Relaxed surfaces of Zr2OsPtSb2 (P21/m)

Miller indices refer to the conventional cell with roughly a = 7.2 Å, b = 4.4 Å, c = 7.8 Å, beta = 90.3°. A slab's termination, or an adsorbate's site, needn't be the most stable one. Unless it was free, the lattice is the bulk crystal's, which may come from another functional.

A (101) slab (6 Os, 6 Pt, 12 Sb and 12 Zr atoms), relaxed in r2SCAN:
36
Lattice="4.2633 0 0 0 10.3101 0 0 0 30.2982" pbc="T T F"
Sb 3.197 7.411 7.344
Zr 3.197 4.565 8.302
Pt 1.066 2.852 8.608
Sb 3.197 1 8.696
Os 1.066 6.363 8.81
Zr 1.066 9.096 8.88
Zr 3.197 6.876 10.504
Sb 1.066 4.57 10.672
Zr 1.066 1.521 10.951
Os 3.197 10.12 11.255
Sb 1.066 8.582 11.74
Pt 3.197 4.286 12.167
Pt 1.066 6.261 12.974
Sb 3.197 1.789 13.142
Os 1.066 0.252 13.502
Zr 3.197 8.572 13.911
Zr 1.066 3.464 14.332
Sb 3.197 5.656 14.495
Sb 1.066 9.237 15.803
Zr 3.197 1.119 15.966
Zr 1.066 6.321 16.387
Os 3.197 4.332 16.796
Sb 1.066 2.795 17.156
Pt 3.197 8.633 17.324
Pt 1.066 0.297 18.132
Sb 3.197 6.312 18.558
Os 1.066 4.774 19.043
Zr 3.197 3.063 19.347
Sb 3.197 0.014 19.626
Zr 1.066 8.017 19.794
Zr 3.197 5.798 21.418
Os 3.197 8.53 21.489
Sb 1.066 3.584 21.602
Pt 3.197 1.731 21.69
Zr 1.066 0.019 21.996
Sb 1.066 7.483 22.954
